Relaxed crystal structures

VFePt2 (P4/mmm), relaxed in r2SCAN:
{"group": "P4/mmm", "cell": {"a": 3.848, "c": 3.818}, "sites": [["Fe", "1a", 0, 0, 0], ["V", "1c", 0.5, 0.5, 0], ["Pt", "2e", 0, 0.5, 0.5]]}

V4Fe2Pt3 (I4/mmm), relaxed in r2SCAN:
{"group": "I4/mmm", "cell": {"a": 2.706, "c": 32.858}, "sites": [["Pt", "2a", 0, 0, 0], ["V", "4e", 0, 0, 0.4413], ["Pt", "4e", 0, 0, 0.1177], ["V", "4e", 0, 0, 0.3235], ["Fe", "4e", 0, 0, 0.2276]]}

Fe2Pt4Si (P4/mmm), relaxed in r2SCAN:
{"group": "P4/mmm", "cell": {"a": 3.905, "c": 6.714}, "sites": [["Fe", "1a", 0, 0, 0], ["Fe", "1c", 0.5, 0.5, 0], ["Pt", "4i", 0, 0.5, 0.277], ["Si", "1b", 0, 0, 0.5]]}

LiFePt2 (P4/mmm), relaxed in r2SCAN:
{"group": "P4/mmm", "cell": {"a": 2.876, "c": 6.522}, "sites": [["Fe", "1a", 0, 0, 0], ["Pt", "2h", 0.5, 0.5, 0.2522], ["Li", "1b", 0, 0, 0.5]]}

VFePt2 (Pmmn), relaxed in r2SCAN:
{"group": "Pmmn", "origin": 2, "cell": {"a": 4.377, "b": 5.422, "c": 4.737}, "sites": [["V", "2a", 0.25, 0.25, 0.1675], ["Fe", "2b", 0.25, 0.75, 0.1676], ["Pt", "4e", 0.25, 0.0001, 0.6789]]}

WFePt2 (Pmmn), relaxed in r2SCAN:
{"group": "Pmmn", "origin": 2, "cell": {"a": 4.435, "b": 5.398, "c": 4.808}, "sites": [["W", "2a", 0.25, 0.25, 0.1588], ["Fe", "2b", 0.25, 0.75, 0.1601], ["Pt", "4e", 0.25, 0.9996, 0.6726]]}

CrFePt2 (I4/mmm), relaxed in r2SCAN:
{"group": "I4/mmm", "cell": {"a": 3.914, "c": 7.406}, "sites": [["Cr", "2a", 0, 0, 0], ["Fe", "2b", 0, 0, 0.5], ["Pt", "4d", 0, 0.5, 0.25]]}

FePt2 (Immm), relaxed in r2SCAN:
{"group": "Immm", "cell": {"a": 2.744, "b": 8.541, "c": 3.707}, "sites": [["Fe", "2a", 0, 0, 0], ["Pt", "4g", 0, 0.3405, 0]]}

TiFePt2 (Pmmn), relaxed in r2SCAN:
{"group": "Pmmn", "origin": 2, "cell": {"a": 4.531, "b": 5.431, "c": 4.737}, "sites": [["Ti", "2a", 0.25, 0.25, 0.1777], ["Fe", "2b", 0.25, 0.75, 0.1892], ["Pt", "4e", 0.25, 1.0005, 0.6865]]}
